Relaxed surfaces of ZrNb3Mn6Cr2 (Cm)

Miller indices refer to the conventional cell with roughly a = 8.7 Å, b = 5.2 Å, c = 8.2 Å, beta = 90.2°. A slab's termination, or an adsorbate's site, needn't be the most stable one. Unless it was free, the lattice is the bulk crystal's, which may come from another functional.

A (001) slab (8 Cr, 24 Mn, 12 Nb and 4 Zr atoms), relaxed in r2SCAN with the first 16 atoms held:
48
Lattice="5.1704 0 0 0 8.6964 0 0 0 29.6527" pbc="T T F"
Nb 2.534 1.527 12.912
Nb 5.119 5.875 12.912
Cr 5.119 2.919 13.538
Cr 2.534 7.267 13.538
Zr 2.534 4.291 14.079
Zr 5.119 8.639 14.079
Mn 2.534 0.054 15.619
Mn 1.253 2.127 15.574
Mn 3.814 2.127 15.574
Mn 5.119 4.402 15.619
Mn 1.229 6.475 15.574
Mn 3.838 6.475 15.574
Nb 2.534 4.234 17.065
Nb 5.119 8.582 17.065
Cr 5.119 2.871 17.58
Cr 2.534 7.22 17.58
Mn 2.534 0.003 7.629
Mn 1.22 2.132 7.561
Mn 3.847 2.132 7.561
Mn 5.119 4.351 7.629
Mn 1.261 6.48 7.561
Mn 3.806 6.48 7.561
Nb 2.534 4.231 8.924
Nb 5.119 8.579 8.924
Cr 5.119 2.872 9.555
Cr 2.534 7.22 9.555
Nb 2.534 1.513 10.083
Nb 5.119 5.861 10.083
Mn 5.119 1.392 11.479
Mn 1.254 3.666 11.49
Mn 3.813 3.666 11.49
Mn 2.534 5.74 11.479
Mn 1.227 8.014 11.49
Mn 3.84 8.014 11.49
Nb 2.534 1.504 18.142
Nb 5.119 5.852 18.142
Mn 5.119 1.39 19.534
Mn 2.534 5.738 19.534
Mn 1.263 3.659 19.574
Mn 3.804 3.659 19.574
Mn 1.219 8.007 19.574
Mn 3.848 8.007 19.574
Nb 2.534 1.505 20.901
Nb 5.119 5.854 20.901
Cr 5.119 2.847 21.623
Cr 2.534 7.195 21.623
Zr 2.534 4.331 22.077
Zr 5.119 8.679 22.077

A (001) slab (16 Cr, 48 Mn, 24 Nb and 8 Zr atoms, net moment 4.4 μB), relaxed in r2SCAN with the first 44 atoms held:
96
Lattice="8.6964 0 0 0 10.3409 0 0 0 31.1477" pbc="T T F"
Nb 5.861 0.052 12.111
Nb 1.513 2.637 12.111
Nb 5.861 5.222 12.111
Nb 1.513 7.807 12.111
Mn 1.424 0.052 13.542
Mn 8.033 1.335 13.522
Mn 3.684 1.353 13.522
Mn 5.773 2.637 13.542
Mn 3.684 3.92 13.522
Mn 8.033 3.939 13.522
Mn 1.424 5.222 13.542
Mn 3.684 6.524 13.522
Mn 8.033 6.506 13.522
Mn 5.773 7.807 13.542
Mn 3.684 9.091 13.522
Mn 8.033 9.109 13.522
Nb 5.899 0.052 14.949
Nb 1.55 2.637 14.949
Nb 5.899 5.222 14.949
Nb 1.55 7.807 14.949
Cr 2.942 0.052 15.574
Cr 7.291 2.637 15.574
Cr 2.942 5.222 15.574
Cr 7.291 7.807 15.574
Zr 8.662 0.052 16.115
Zr 4.314 2.637 16.115
Zr 8.662 5.222 16.115
Zr 4.314 7.807 16.115
Mn 6.499 1.332 17.61
Mn 2.151 1.357 17.61
Mn 2.151 3.917 17.61
Mn 6.499 3.942 17.61
Mn 2.151 6.527 17.61
Mn 6.499 6.503 17.61
Mn 2.151 9.088 17.61
Mn 6.499 9.112 17.61
Mn 4.425 0.052 17.655
Mn 0.077 2.637 17.655
Mn 4.425 5.222 17.655
Mn 0.077 7.807 17.655
Nb 8.605 0.052 19.101
Nb 4.257 2.637 19.101
Nb 8.605 5.222 19.101
Nb 4.257 7.807 19.101
Cr 7.136 2.637 7.555
Cr 7.136 7.807 7.555
Zr 0.008 0.052 8.166
Zr 4.072 2.637 8.208
Zr 0.008 5.222 8.166
Zr 4.072 7.807 8.208
Mn 0.067 2.637 9.501
Mn 0.067 7.807 9.501
Mn 4.37 0.052 9.555
Mn 6.447 1.342 9.575
Mn 6.447 3.932 9.575
Mn 4.37 5.222 9.555
Mn 6.447 6.512 9.575
Mn 6.447 9.103 9.575
Mn 2.136 1.357 9.664
Mn 2.136 3.917 9.664
Mn 2.136 6.527 9.664
Mn 2.136 9.087 9.664
Nb 8.623 0.052 10.991
Nb 4.288 2.637 11.027
Nb 8.623 5.222 10.991
Nb 4.288 7.807 11.027
Cr 7.255 2.637 11.538
Cr 7.255 7.807 11.538
Cr 2.918 0.052 11.578
Cr 2.918 5.222 11.578
Cr 2.846 0.052 19.613
Cr 7.187 2.637 19.604
Cr 2.846 5.222 19.613
Cr 7.187 7.807 19.604
Nb 5.826 0.052 20.154
Nb 1.484 2.637 20.154
Nb 5.826 5.222 20.154
Nb 1.484 7.807 20.154
Mn 8.049 1.338 21.531
Mn 3.708 1.362 21.534
Mn 3.708 3.911 21.534
Mn 8.049 3.936 21.531
Mn 3.708 6.533 21.534
Mn 8.049 6.508 21.531
Mn 3.708 9.082 21.534
Mn 8.049 9.107 21.531
Mn 1.428 0.052 21.746
Mn 5.802 2.637 21.723
Mn 1.428 5.222 21.746
Mn 5.802 7.807 21.723
Nb 1.731 2.637 22.737
Nb 1.731 7.807 22.737
Nb 6.064 0.052 22.753
Nb 6.064 5.222 22.753
Cr 3.288 0.052 23.611
Cr 3.288 5.222 23.611

A (110) slab (12 Cr, 36 Mn, 18 Nb and 6 Zr atoms), relaxed in r2SCAN with the first 24 atoms held:
72
Lattice="8.0739 0 0 -0.0252 10.1173 0 0 0 26.9557" pbc="T T F"
Nb 6.887 4.885 11.944
Nb 6.875 9.943 11.944
Mn 5.467 2.391 11.955
Nb 4.049 4.91 11.959
Mn 5.454 7.45 11.955
Nb 4.037 9.969 11.959
Mn 1.528 1.099 12.701
Mn 1.477 3.721 12.742
Mn 1.516 6.158 12.701
Mn 1.464 8.78 12.742
Cr 3.485 2.42 13.486
Cr 7.517 2.369 13.456
Cr 7.504 7.427 13.456
Cr 3.472 7.478 13.486
Mn 5.467 1.06 14.193
Mn 5.48 3.668 14.229
Mn 5.454 6.119 14.193
Mn 5.468 8.727 14.229
Mn 1.477 2.387 14.985
Zr 8.049 4.928 14.978
Nb 2.961 4.985 15.011
Mn 1.464 7.446 14.985
Nb 2.949 10.044 15.011
Zr 8.037 9.987 14.978
Mn 5.457 5.014 7.407
Mn 5.445 10.072 7.407
Nb 4.212 2.47 7.741
Nb 6.71 2.498 7.703
Nb 4.199 7.528 7.741
Nb 6.697 7.556 7.703
Mn 1.514 1.326 8.221
Mn 1.475 3.725 8.172
Mn 1.501 6.385 8.221
Mn 1.463 8.784 8.172
Cr 7.503 0.007 8.967
Cr 3.501 5.033 9.034
Cr 7.49 5.066 8.967
Cr 3.488 10.092 9.034
Mn 5.473 1.226 9.823
Mn 5.504 3.732 9.795
Mn 5.461 6.284 9.823
Mn 5.491 8.79 9.795
Nb 2.987 2.55 10.543
Zr 8.055 2.515 10.51
Mn 1.47 5.022 10.508
Nb 2.975 7.608 10.543
Zr 8.042 7.573 10.51
Mn 1.457 10.08 10.508
Nb 6.933 2.241 16.441
Nb 4.029 2.278 16.418
Mn 5.483 4.823 16.418
Nb 4.016 7.336 16.418
Nb 6.92 7.3 16.441
Mn 5.47 9.881 16.418
Mn 1.502 3.523 17.127
Mn 1.489 8.581 17.127
Mn 1.454 1.045 17.157
Mn 1.441 6.104 17.157
Cr 3.488 4.83 17.889
Cr 3.475 9.888 17.889
Cr 7.543 4.762 17.959
Cr 7.531 9.821 17.959
Mn 5.513 1.056 18.72
Mn 5.462 3.45 18.675
Mn 5.5 6.115 18.72
Mn 5.45 8.508 18.675
Nb 2.88 2.313 19.175
Nb 2.867 7.372 19.175
Zr 0.149 2.286 19.35
Zr 0.136 7.345 19.35
Mn 1.608 4.812 19.514
Mn 1.595 9.871 19.514

A (100) slab (8 Cr, 24 Mn, 12 Nb and 4 Zr atoms, net moment 1.6 μB), relaxed in r2SCAN with the first 24 atoms held:
48
Lattice="5.1704 0 0 0 8.0739 0 0 0 31.0335" pbc="T T F"
Mn 5.119 1.528 11.848
Nb 2.534 2.974 12.021
Zr 2.534 8.062 11.955
Mn 1.25 5.467 12.577
Mn 3.817 5.467 12.577
Cr 5.119 7.517 13.325
Cr 5.119 3.485 13.384
Mn 1.253 1.477 14.123
Mn 3.814 1.477 14.123
Nb 2.534 4.049 14.745
Nb 2.534 6.887 14.715
Mn 5.119 5.48 14.837
Mn 2.534 1.516 16.196
Zr 5.119 8.049 16.303
Nb 5.119 2.961 16.369
Mn 1.232 5.454 16.925
Mn 3.835 5.454 16.925
Cr 2.534 3.472 17.733
Cr 2.534 7.504 17.673
Mn 1.229 1.464 18.471
Mn 3.838 1.464 18.471
Nb 5.119 4.037 19.093
Nb 5.119 6.875 19.063
Mn 2.534 5.468 19.185
Mn 2.534 1.608 7.397
Zr 5.119 0.04 7.59
Nb 5.119 2.98 7.926
Mn 1.218 5.495 8.185
Mn 3.849 5.495 8.185
Cr 2.534 7.544 8.947
Cr 2.534 3.502 9.104
Mn 1.23 1.44 9.758
Mn 3.838 1.44 9.758
Nb 5.119 6.919 10.321
Nb 5.119 4.05 10.437
Mn 2.534 5.528 10.473
Mn 5.119 1.492 20.583
Nb 2.534 2.944 20.722
Zr 2.534 8.049 20.673
Mn 1.238 5.461 21.247
Mn 3.829 5.461 21.247
Cr 5.119 7.468 22.048
Cr 5.119 3.483 22.069
Mn 1.256 1.436 22.894
Mn 3.811 1.436 22.894
Nb 2.534 4.13 23.255
Nb 2.534 6.737 23.281
Mn 5.119 5.478 23.648

A (11-1) slab (12 Cr, 36 Mn, 18 Nb and 6 Zr atoms), relaxed in r2SCAN with the first 24 atoms held:
72
Lattice="9.5875 0 0 -2.8095 9.7194 0 0 0 25.9738" pbc="T T F"
Mn 6.007 1.862 11.397
Nb -0.724 2.557 11.396
Mn 4.602 6.722 11.397
Nb -2.128 7.416 11.396
Cr 3.591 1.149 11.755
Cr 2.186 6.009 11.755
Mn 1.162 0.476 12.081
Nb 6.554 4.72 12.094
Mn -0.243 5.335 12.081
Nb 5.149 9.58 12.094
Nb 1.666 3.214 12.779
Nb 0.262 8.073 12.779
Mn 5.347 0.33 13.421
Mn 4.6 2.843 13.363
Mn 3.942 5.19 13.421
Mn 3.195 7.703 13.363
Cr 6.994 2.176 13.679
Cr 5.59 7.035 13.679
Mn -0.222 1.441 14.015
Mn -0.913 3.956 13.993
Mn -1.627 6.301 14.015
Mn -2.317 8.816 13.993
Zr 2.656 1.027 14.578
Zr 1.251 5.887 14.578
Mn 9.03 0.048 7.443
Mn 7.626 4.908 7.443
Nb 2.087 0.604 7.734
Nb 0.682 5.464 7.734
Cr 5.055 3.963 7.826
Cr 3.651 8.823 7.826
Mn 2.54 3.397 8.087
Mn 1.136 8.257 8.087
Nb -0.225 2.769 8.313
Nb -1.629 7.629 8.313
Nb 4.39 1.261 8.957
Nb 2.985 6.121 8.957
Mn 7.381 0.931 9.39
Mn 5.976 5.791 9.39
Mn 6.766 3.269 9.505
Mn 5.361 8.129 9.505
Cr 0.198 0.218 9.834
Cr -1.206 5.078 9.834
Mn 1.855 2.033 10.128
Mn 1.177 4.357 10.148
Mn 0.45 6.892 10.128
Mn -0.228 9.216 10.148
Zr 4.028 3.942 10.68
Zr 2.623 8.802 10.68
Nb 6.084 4.511 15.243
Nb 4.679 9.371 15.243
Mn 3.211 3.8 15.308
Mn 1.806 8.659 15.308
Cr 0.775 3.102 15.634
Cr -0.63 7.962 15.634
Nb 5.207 1.806 15.97
Mn 7.94 2.407 15.976
Nb 3.802 6.666 15.97
Mn 6.535 7.267 15.976
Nb 0.236 0.294 16.659
Nb -1.169 5.154 16.659
Mn 1.678 4.774 17.238
Mn 0.273 9.634 17.238
Mn 2.464 2.25 17.335
Mn 1.06 7.11 17.335
Cr 4.175 4.255 17.543
Cr 2.77 9.115 17.543
Mn 7.433 1.027 17.934
Mn 6.547 3.375 17.924
Mn 6.028 5.886 17.934
Mn 5.142 8.234 17.924
Zr -0.136 3.043 18.362
Zr -1.541 7.903 18.362

A (111) slab (12 Cr, 36 Mn, 18 Nb and 6 Zr atoms), relaxed in r2SCAN with the first 24 atoms held:
72
Lattice="9.5875 0 0 2.7672 9.7315 0 0 0 25.9969" pbc="T T F"
Zr 5.423 1.049 11.397
Mn 2.545 1.748 11.391
Zr 6.806 5.915 11.397
Mn 3.929 6.614 11.391
Cr 9.762 2.457 11.778
Cr 11.145 7.323 11.778
Mn 7.367 3.11 12.123
Nb 4.434 3.8 12.069
Mn 8.751 7.976 12.123
Nb 5.817 8.666 12.069
Nb 7.937 0.385 12.865
Nb 9.321 5.251 12.865
Mn 1.141 0.764 13.35
Mn 1.855 3.272 13.392
Mn 2.525 5.63 13.35
Mn 3.238 8.138 13.392
Cr 3.569 1.428 13.694
Cr 4.953 6.294 13.694
Mn 6.709 4.469 14.037
Mn 8.093 9.335 14.037
Mn 5.986 2.142 14.051
Mn 7.369 7.008 14.051
Nb 8.843 2.559 14.606
Nb 10.226 7.425 14.606
Mn 5.546 3.559 7.464
Mn 6.93 8.425 7.464
Zr 8.263 2.952 7.554
Zr 9.647 7.818 7.554
Cr 3.004 4.579 7.902
Cr 4.388 9.445 7.902
Mn 8.745 0.142 8.154
Mn 10.129 5.008 8.154
Nb 5.938 0.852 8.278
Nb 7.321 5.718 8.278
Nb 1.081 2.362 9.102
Nb 2.465 7.228 9.102
Mn 3.934 2.691 9.412
Mn 5.317 7.557 9.412
Mn 3.312 0.328 9.516
Mn 4.695 5.194 9.516
Cr 6.393 3.382 9.828
Cr 7.777 8.247 9.828
Mn 8.11 1.545 10.135
Mn 9.494 6.41 10.135
Mn 8.768 4.086 10.155
Mn 10.152 8.952 10.155
Nb 2.019 4.531 10.747
Nb 3.403 9.396 10.747
Zr 4.021 3.965 15.269
Mn 10.744 4.666 15.307
Zr 5.404 8.831 15.269
Mn 12.128 9.532 15.307
Cr 6.989 0.471 15.578
Cr 8.373 5.337 15.578
Mn 4.588 1.155 16.014
Nb 1.665 1.835 15.997
Mn 5.971 6.021 16.014
Nb 3.048 6.701 15.997
Nb 6.498 3.26 16.703
Nb 7.882 8.126 16.703
Mn 9.215 3.684 17.219
Mn 10.598 8.55 17.219
Mn 8.573 1.349 17.294
Mn 9.957 6.215 17.294
Cr 2.103 4.248 17.609
Cr 3.486 9.114 17.609
Mn 3.178 0.186 17.969
Mn 3.972 2.55 17.951
Mn 4.561 5.052 17.969
Mn 5.356 7.416 17.951
Nb 6.035 0.594 18.153
Nb 7.418 5.46 18.153

A (010) slab (12 Cr, 36 Mn, 18 Nb and 6 Zr atoms, net moment 1.4 μB), relaxed in r2SCAN with the first 24 atoms held:
72
Lattice="8.0739 0 0 -0.0252 8.6963 0 0 0 29.2309" pbc="T T F"
Cr 3.497 1.51 12.67
Cr 7.529 1.451 12.67
Mn 5.493 2.963 12.67
Zr -0.012 4.429 12.67
Nb 2.974 4.495 12.67
Nb 4.049 7.219 12.67
Nb 6.887 7.189 12.67
Mn 1.516 8.67 12.67
Mn 5.479 0.703 13.972
Mn 1.489 2.249 13.975
Mn 5.467 5.051 13.954
Mn 1.477 6.597 13.951
Zr 0.001 0.081 15.256
Nb 2.986 0.146 15.256
Nb 6.9 2.841 15.256
Nb 4.062 2.871 15.256
Mn 1.528 4.322 15.256
Cr 7.517 5.799 15.256
Cr 3.485 5.858 15.256
Mn 5.48 7.311 15.256
Mn 5.479 0.703 16.539
Mn 1.489 2.249 16.536
Mn 5.467 5.051 16.557
Mn 1.477 6.597 16.56
Cr 7.508 1.455 7.415
Mn 1.443 8.499 7.407
Cr 3.434 1.562 7.464
Mn 5.498 3.05 7.506
Zr 8.039 4.545 7.575
Nb 6.804 7.217 7.731
Nb 3.099 4.585 7.793
Nb 4.097 7.247 7.756
Mn 1.441 2.236 8.748
Mn 5.469 0.688 8.767
Mn 5.473 5.082 8.775
Mn 1.528 6.552 8.775
Nb 2.985 0.098 10.087
Zr 8.067 0.074 10.083
Nb 4.05 2.893 10.109
Nb 6.915 2.882 10.065
Mn 1.501 4.319 10.081
Cr 7.519 5.819 10.097
Cr 3.494 5.854 10.193
Mn 5.471 7.308 10.183
Mn 5.475 0.722 11.365
Mn 1.495 2.244 11.353
Mn 5.49 5.04 11.394
Mn 1.465 6.596 11.394
Cr 7.535 1.439 17.828
Cr 3.493 1.514 17.8
Mn 5.506 2.959 17.81
Zr -0.012 4.422 17.832
Nb 2.978 4.478 17.811
Nb 4.045 7.233 17.815
Nb 6.899 7.197 17.842
Mn 1.51 8.676 17.84
Mn 5.488 5.07 19.142
Mn 5.499 0.702 19.171
Mn 1.451 2.241 19.186
Mn 1.449 6.599 19.155
Nb 4.046 2.866 20.243
Nb 3.001 0.183 20.277
Nb 6.92 2.828 20.337
Zr 8.024 0.092 20.413
Cr 3.487 5.85 20.41
Mn 1.534 4.298 20.473
Cr 7.518 5.77 20.52
Mn 5.455 7.328 20.474
Mn 5.413 4.831 21.828
Mn 1.595 6.751 21.837
Mn 5.377 1.069 21.859
Mn 1.615 2.005 21.861

A (112) slab (16 Cr, 48 Mn, 24 Nb and 8 Zr atoms), relaxed in r2SCAN with the first 36 atoms held:
96
Lattice="10.1173 0 0 4.8527 12.0169 0 0 0 26.7353" pbc="T T F"
Zr 4.928 6.581 11.241
Zr 9.987 6.581 11.241
Nb 7.304 8.41 11.326
Nb 12.363 8.41 11.326
Mn 6.091 11.049 11.82
Mn 8.542 11.036 11.781
Mn 11.15 11.049 11.82
Mn 13.601 11.036 11.781
Nb 4.9 1.606 12.223
Nb 9.959 1.606 12.223
Mn 2.384 5.58 12.351
Mn 7.442 5.58 12.351
Cr 2.411 3.12 12.828
Cr 7.47 3.12 12.828
Cr 4.786 9.109 12.804
Cr 9.845 9.109 12.804
Mn 2.377 0.653 13.263
Mn 7.436 0.653 13.263
Nb 4.978 4.596 13.472
Nb 10.036 4.596 13.472
Mn 3.512 7.15 13.836
Mn 8.57 7.15 13.836
Mn 6.134 7.21 13.83
Mn 11.192 7.21 13.83
Zr 7.345 9.872 14.227
Zr 12.403 9.872 14.227
Nb 9.72 11.702 14.312
Nb 14.779 11.702 14.312
Mn 1.047 2.311 14.767
Mn 3.655 2.324 14.806
Mn 6.106 2.311 14.767
Mn 8.713 2.324 14.806
Nb 2.258 4.898 15.209
Nb 7.317 4.898 15.209
Mn 4.8 8.872 15.337
Mn 9.859 8.872 15.337
Nb 4.947 10.044 7.807
Nb 10.005 10.044 7.807
Mn 3.713 0.399 7.884
Mn 8.772 0.399 7.884
Mn 1.292 0.484 7.863
Mn 6.351 0.484 7.863
Zr 2.459 3.275 8.274
Zr 7.517 3.275 8.274
Nb 4.986 4.958 8.601
Nb 10.045 4.958 8.601
Mn 6.13 7.764 8.725
Mn 11.189 7.764 8.725
Mn 3.641 7.662 8.826
Mn 8.699 7.662 8.826
Mn 5.017 2.293 9.321
Mn 10.076 2.293 9.321
Nb 7.36 10.329 9.301
Nb 12.419 10.329 9.301
Cr 7.326 5.758 9.738
Cr 12.385 5.758 9.738
Cr 4.868 11.877 9.915
Cr 9.926 11.877 9.915
Mn 4.802 9.37 10.275
Mn 9.861 9.37 10.275
Nb 2.55 1.33 10.457
Nb 7.609 1.33 10.457
Mn 3.718 3.945 10.788
Mn 8.776 3.945 10.788
Mn 6.147 3.768 10.934
Mn 11.206 3.768 10.934
Cr 2.348 0.398 15.795
Cr 7.407 0.398 15.795
Cr 4.814 6.391 15.792
Cr 9.873 6.391 15.792
Mn 4.796 3.946 16.235
Mn 9.855 3.946 16.235
Nb 7.367 7.863 16.425
Nb 12.425 7.863 16.425
Mn 5.93 10.498 16.719
Mn 10.989 10.498 16.719
Mn 8.548 10.529 16.858
Mn 13.607 10.529 16.858
Zr 4.913 1.138 17.176
Zr 9.972 1.138 17.176
Nb 2.199 2.994 17.196
Nb 7.258 2.994 17.196
Mn 3.443 5.616 17.766
Mn 6.071 5.62 17.83
Mn 8.502 5.616 17.766
Mn 11.13 5.62 17.83
Nb 4.539 8.171 18.023
Nb 9.597 8.171 18.023
Mn 2.409 0.53 18.436
Mn 7.467 0.53 18.436
Cr 4.611 3.541 18.739
Cr 9.67 3.541 18.739
Cr 6.995 9.849 18.748
Cr 12.053 9.849 18.748
Mn 7.139 7.381 19.303
Mn 12.197 7.381 19.303

A (10-1) slab (8 Cr, 24 Mn, 12 Nb and 4 Zr atoms, net moment 5.8 μB), relaxed in r2SCAN with the first 18 atoms held:
48
Lattice="5.1704 0 0 0 11.8494 0 0 0 26.7773" pbc="T T F"
Zr 2.534 3.123 11.279
Nb 5.119 5.078 11.505
Mn 1.232 7.612 11.914
Mn 3.835 7.612 11.914
Nb 2.534 10.166 12.364
Mn 5.119 2.155 12.482
Cr 2.534 5.67 12.911
Cr 5.119 11.548 12.874
Nb 2.534 1.047 13.425
Mn 5.119 9.126 13.352
Mn 1.229 3.703 13.862
Mn 3.838 3.703 13.862
Zr 5.119 6.306 14.241
Nb 2.534 8.26 14.467
Mn 1.25 10.794 14.877
Mn 3.817 10.794 14.877
Nb 5.119 1.499 15.327
Mn 2.534 5.338 15.444
Nb 2.534 6.666 8.013
Mn 1.219 9.105 7.973
Mn 3.848 9.105 7.973
Zr 5.119 11.841 8.33
Nb 2.534 1.732 8.746
Mn 1.234 4.353 8.925
Mn 3.833 4.353 8.925
Nb 5.119 7.016 9.4
Mn 2.534 10.916 9.445
Cr 5.119 2.377 9.87
Cr 2.534 8.507 10.03
Mn 2.534 5.979 10.356
Nb 5.119 9.784 10.491
Mn 1.257 0.47 10.947
Mn 3.81 0.47 10.947
Cr 2.534 2.884 15.783
Cr 5.119 8.879 15.836
Mn 2.534 0.502 16.275
Nb 5.119 4.254 16.427
Mn 1.238 6.975 16.778
Mn 3.829 6.975 16.778
Zr 2.534 9.501 17.227
Nb 5.119 11.493 17.336
Mn 1.235 2.2 17.826
Mn 3.832 2.2 17.826
Nb 2.534 4.642 18.101
Mn 5.119 8.929 18.478
Cr 2.534 0.082 18.726
Cr 5.119 6.055 18.694
Mn 5.119 3.635 19.443

A (201) slab (12 Cr, 36 Mn, 18 Nb and 6 Zr atoms), relaxed in r2SCAN with the first 24 atoms held:
72
Lattice="5.1704 0 0 0 18.3627 0 0 0 25.9141" pbc="T T F"
Nb 5.119 2.218 11.324
Nb 2.534 11.399 11.324
Mn 2.534 8.48 11.402
Mn 5.119 17.662 11.402
Cr 2.534 5.944 11.715
Cr 5.119 15.125 11.715
Mn 2.534 3.435 12.083
Mn 5.119 12.616 12.083
Nb 2.534 0.491 12.239
Nb 5.119 9.672 12.239
Nb 5.119 4.732 12.642
Nb 2.534 13.913 12.642
Mn 1.229 7.358 13.381
Mn 3.838 7.358 13.381
Mn 1.253 16.539 13.381
Mn 3.814 16.539 13.381
Cr 5.119 0.295 13.682
Cr 2.534 9.476 13.682
Mn 1.25 2.423 13.909
Mn 3.817 2.423 13.909
Mn 1.232 11.604 13.909
Mn 3.835 11.604 13.909
Zr 2.534 5.003 14.59
Zr 5.119 14.184 14.59
Mn 2.534 1.665 7.518
Mn 5.119 10.846 7.518
Nb 2.534 4.434 7.715
Nb 5.119 13.615 7.715
Cr 5.119 8.029 7.901
Cr 2.534 17.21 7.901
Mn 5.119 5.49 8.133
Mn 2.534 14.671 8.133
Nb 5.119 2.662 8.519
Nb 2.534 11.843 8.519
Nb 2.534 6.721 8.842
Nb 5.119 15.902 8.842
Mn 1.235 0.289 9.504
Mn 3.832 0.289 9.504
Mn 1.247 9.47 9.504
Mn 3.82 9.47 9.504
Cr 2.534 2.381 9.913
Cr 5.119 11.563 9.913
Mn 1.225 4.502 10.121
Mn 3.842 4.502 10.121
Mn 1.257 13.683 10.121
Mn 3.81 13.683 10.121
Zr 5.119 7.058 10.751
Zr 2.534 16.239 10.751
Nb 2.534 0.145 15.097
Nb 5.119 9.326 15.097
Mn 5.119 6.365 15.214
Mn 2.534 15.546 15.214
Cr 5.119 3.848 15.535
Cr 2.534 13.03 15.535
Mn 5.119 1.337 15.888
Mn 2.534 10.519 15.888
Nb 2.534 7.586 16.071
Nb 5.119 16.768 16.071
Nb 2.534 2.68 16.5
Nb 5.119 11.861 16.5
Mn 1.269 5.193 17.201
Mn 3.798 5.193 17.201
Mn 1.213 14.375 17.201
Mn 3.855 14.375 17.201
Cr 5.119 7.406 17.439
Cr 2.534 16.587 17.439
Mn 1.244 0.383 17.723
Mn 3.823 0.383 17.723
Mn 1.238 9.565 17.723
Mn 3.829 9.565 17.723
Zr 5.119 2.902 18.268
Zr 2.534 12.084 18.268

A (101) slab (8 Cr, 24 Mn, 12 Nb and 4 Zr atoms, net moment 1.6 μB), relaxed in r2SCAN with the first 18 atoms held:
48
Lattice="5.1704 0 0 0 11.8836 0 0 0 26.5062" pbc="T T F"
Zr 2.534 2.253 11.179
Mn 5.119 10.268 11.254
Cr 5.119 0.879 11.713
Cr 2.534 6.781 11.757
Mn 5.119 3.381 12.233
Nb 2.534 11.316 12.2
Mn 1.232 8.722 12.658
Mn 3.835 8.722 12.658
Nb 5.119 6.17 13.098
Nb 2.534 4.24 13.408
Mn 1.253 1.682 13.745
Mn 3.814 1.682 13.745
Zr 5.119 10.946 14.133
Mn 2.534 7.078 14.208
Cr 5.119 3.59 14.712
Cr 2.534 9.572 14.667
Mn 2.534 0.191 15.187
Nb 5.119 8.126 15.154
Mn 1.234 8.167 7.776
Mn 3.833 8.167 7.776
Nb 2.534 10.616 7.819
Mn 2.534 1.712 8.106
Zr 5.119 5.334 8.318
Cr 2.534 4.043 8.841
Cr 5.119 9.887 8.91
Mn 2.534 6.606 9.237
Nb 5.119 2.642 9.329
Mn 1.235 0.083 9.645
Mn 3.832 0.083 9.645
Nb 2.534 9.336 10.183
Nb 5.119 7.401 10.436
Mn 1.222 4.913 10.82
Mn 3.845 4.913 10.82
Mn 1.258 5.508 15.601
Mn 3.809 5.508 15.601
Nb 2.534 2.988 16.058
Nb 5.119 1.097 16.295
Mn 1.231 10.346 16.722
Mn 3.836 10.346 16.722
Zr 2.534 7.737 17.097
Mn 5.119 3.8 17.212
Cr 2.534 0.48 17.557
Cr 5.119 6.311 17.618
Nb 2.534 4.862 17.919
Mn 5.119 8.736 18.192
Nb 5.119 11.68 18.606
Mn 1.255 2.255 18.692
Mn 3.812 2.255 18.692

A (11-2) slab (16 Cr, 48 Mn, 24 Nb and 8 Zr atoms), relaxed in r2SCAN with the first 36 atoms held:
96
Lattice="10.1173 0 0 5.3048 11.9992 0 0 0 26.8272" pbc="T T F"
Zr 5.328 6.511 11.291
Zr 10.386 6.511 11.291
Mn 7.855 10.49 11.404
Mn 12.914 10.49 11.404
Cr 5.227 1.975 11.898
Cr 10.285 1.975 11.898
Cr 7.828 8.001 11.914
Cr 12.887 8.001 11.914
Mn 2.783 5.502 12.394
Mn 7.842 5.502 12.394
Nb 5.287 9.539 12.469
Nb 10.346 9.539 12.469
Mn 1.412 0.083 12.88
Mn 3.862 0.123 12.889
Mn 6.47 0.083 12.88
Mn 8.921 0.123 12.889
Nb 2.657 2.723 13.346
Nb 7.716 2.723 13.346
Nb 5.377 4.481 13.481
Nb 10.435 4.481 13.481
Mn 4.117 7.161 13.903
Mn 9.175 7.161 13.903
Mn 6.553 7.161 13.964
Mn 11.612 7.161 13.964
Zr 7.97 9.799 14.282
Zr 13.029 9.799 14.282
Mn 5.193 1.779 14.395
Mn 10.252 1.779 14.395
Cr 2.81 5.263 14.888
Cr 7.869 5.263 14.888
Cr 5.412 11.289 14.905
Cr 10.47 11.289 14.905
Mn 5.425 8.79 15.384
Mn 10.484 8.79 15.384
Nb 2.624 0.828 15.459
Nb 7.683 0.828 15.459
Mn 3.848 0.552 7.853
Mn 8.907 0.552 7.853
Nb 5.52 10.012 7.871
Nb 10.578 10.012 7.871
Mn 1.258 0.49 7.969
Mn 6.317 0.49 7.969
Zr 2.607 3.315 8.341
Zr 7.666 3.315 8.341
Mn 5.242 7.109 8.311
Mn 10.301 7.109 8.311
Cr 5.054 4.686 8.919
Cr 10.113 4.686 8.919
Cr 8.017 10.68 8.912
Cr 13.076 10.68 8.912
Mn 5.202 2.176 9.418
Mn 10.261 2.176 9.418
Nb 7.703 6.211 9.566
Nb 12.762 6.211 9.566
Mn 4.069 8.701 9.936
Mn 9.128 8.701 9.936
Mn 6.524 8.827 9.877
Mn 11.583 8.827 9.877
Nb 5.364 11.438 10.351
Nb 10.422 11.438 10.351
Nb 2.725 1.239 10.459
Nb 7.783 1.239 10.459
Mn 6.533 3.891 10.882
Mn 11.592 3.891 10.882
Mn 3.894 3.845 11.003
Mn 8.953 3.845 11.003
Mn 4.076 3.369 15.865
Mn 6.524 3.387 15.869
Mn 9.135 3.369 15.865
Mn 11.583 3.387 15.869
Nb 5.351 5.992 16.277
Nb 10.409 5.992 16.277
Nb 8.026 7.775 16.494
Nb 13.085 7.775 16.494
Mn 6.75 10.526 16.812
Mn 11.809 10.526 16.812
Mn 9.153 10.44 16.996
Mn 14.211 10.44 16.996
Zr 5.281 1.084 17.299
Zr 10.34 1.084 17.299
Mn 2.805 5.109 17.359
Mn 7.863 5.109 17.359
Cr 2.718 2.66 17.933
Cr 7.777 2.66 17.933
Cr 5.612 8.543 17.882
Cr 10.671 8.543 17.882
Nb 5.208 4.256 18.256
Nb 10.266 4.256 18.256
Mn 2.755 0.179 18.412
Mn 7.814 0.179 18.412
Mn 4.174 6.724 18.876
Mn 9.233 6.724 18.876
Nb 8.127 9.185 18.915
Nb 13.185 9.185 18.915
Mn 6.74 6.573 18.954
Mn 11.799 6.573 18.954
